Relaxed surfaces of Mg4N2O (R3m)

Miller indices refer to the conventional cell with roughly a = 3.5 Å, c = 25.8 Å. A slab's termination, or an adsorbate's site, needn't be the most stable one. Unless it was free, the lattice is the bulk crystal's, which may come from another functional.

A (0001) slab (8 Mg, 4 N and 2 O atoms), relaxed in r2SCAN+rVV10 with the first 5 atoms held:
14
Lattice="3.4206 0 0 -1.7103 2.9624 0 0 0 29.2766" pbc="T T F"
Mg 1.71 0.987 13.196
O 0 1.975 13.65
Mg 0 1.975 15.627
N 1.71 0.987 16.518
Mg 0 0 17.556
Mg 0 0 7.124
N 0 1.975 7.998
Mg 1.71 0.987 9.091
N 1.71 0.987 11.103
Mg 0 1.975 11.265
N 0 0 19.57
Mg 1.71 0.987 19.916
Mg 0 0 21.901
O 1.71 0.987 21.991

A (11-20) slab (24 Mg, 12 N and 6 O atoms), relaxed in r2SCAN+rVV10:
42
Lattice="5.9247 0 0 1.9749 8.4671 0 0 0 22.8716" pbc="T T F"
N 1.919 3.078 7.02
Mg 5.895 3.441 7.138
Mg 1.667 1.071 7.179
Mg 2.015 5.112 7.201
O 6.004 5.517 7.312
Mg 6.121 7.456 7.366
N 1.983 8.358 7.383
Mg 4.956 1.034 8.827
Mg 2.923 3.098 8.787
N 4.915 3.062 8.815
N 4.944 8.457 8.831
Mg 4.925 5.134 8.948
O 2.98 5.54 8.896
Mg 2.992 7.523 8.925
N 0.022 0.007 10.636
Mg 1.992 1.001 10.569
N 1.973 3.026 10.556
Mg 5.908 3.087 10.57
Mg 1.971 5.086 10.576
O 5.934 5.582 10.618
Mg 5.967 7.568 10.585
N 2.984 0.007 12.236
Mg 4.954 1.001 12.303
N 4.936 3.026 12.316
Mg 2.946 3.087 12.301
Mg 4.933 5.086 12.296
O 2.971 5.582 12.254
Mg 3.004 7.568 12.286
Mg 1.962 5.134 13.924
Mg 5.954 7.523 13.947
Mg 1.994 1.034 14.045
O 5.942 5.54 13.975
N 1.982 8.457 14.04
N 1.953 3.062 14.057
Mg 5.886 3.098 14.085
Mg 3.159 7.456 15.506
N 4.946 8.358 15.488
O 3.041 5.517 15.56
Mg 4.629 1.071 15.693
Mg 2.932 3.441 15.734
Mg 4.978 5.112 15.671
N 4.881 3.078 15.851

A (10-11) slab (16 Mg, 8 N and 4 O atoms), relaxed in r2SCAN+rVV10 with the first 14 atoms held:
28
Lattice="3.4206 0 0 -1.7103 8.5244 0 0 0 24.8854" pbc="T T F"
Mg 1.71 7.845 10.102
O 1.71 5.881 10.331
Mg 1.71 3.468 10.613
N 1.71 0.32 10.98
Mg 0 5.545 11.365
N 0 3.484 11.605
Mg 0 1.466 11.841
Mg 0 8.189 13.045
O 0 6.224 13.274
Mg 0 3.811 13.555
N 0 0.664 13.922
Mg 1.71 5.889 14.307
N 1.71 3.827 14.548
Mg 1.71 1.809 14.783
Mg 0 7.453 7.366
O 0 5.504 7.505
Mg 0 3.44 7.635
N 1.71 8.371 8.093
N 1.71 3.151 8.532
Mg 1.71 5.321 8.452
Mg 1.71 1.127 8.835
Mg 0 0.044 16.041
O 1.71 6.603 16.233
Mg 1.71 3.962 16.553
N 1.71 1.148 16.795
Mg 0 6.053 17.15
N 0 4.12 17.54
Mg 0 2.127 17.695

A (10-14) slab (16 Mg, 8 N and 4 O atoms), relaxed in r2SCAN+rVV10 with the first 12 atoms held:
28
Lattice="3.4206 0 0 0 9.343 0 0 0 25.1178" pbc="T T F"
Mg 0 0.007 10.666
N 0 4.431 10.781
N 1.71 1.232 11.184
O 0 7.558 11.502
Mg 0 2.59 11.64
Mg 0 5.356 12.529
Mg 1.71 7.564 12.589
Mg 1.71 1.259 13.351
N 1.71 5.684 13.466
N 0 2.484 13.869
O 1.71 8.81 14.187
Mg 1.71 3.842 14.325
Mg 0 3.254 7.261
N 1.71 3.063 8.007
Mg 1.71 8.095 8.254
N 0 9.22 8.618
Mg 1.71 1.277 8.896
O 1.71 6.324 8.982
Mg 1.71 4.269 9.677
Mg 0 6.346 9.927
Mg 0 8.867 15.09
Mg 1.71 6.498 15.29
Mg 0 2.479 16.151
N 1.71 3.97 16.44
N 0 7.144 16.39
O 0 0.561 16.776
Mg 0 5.078 16.953
Mg 1.71 8.672 17.13
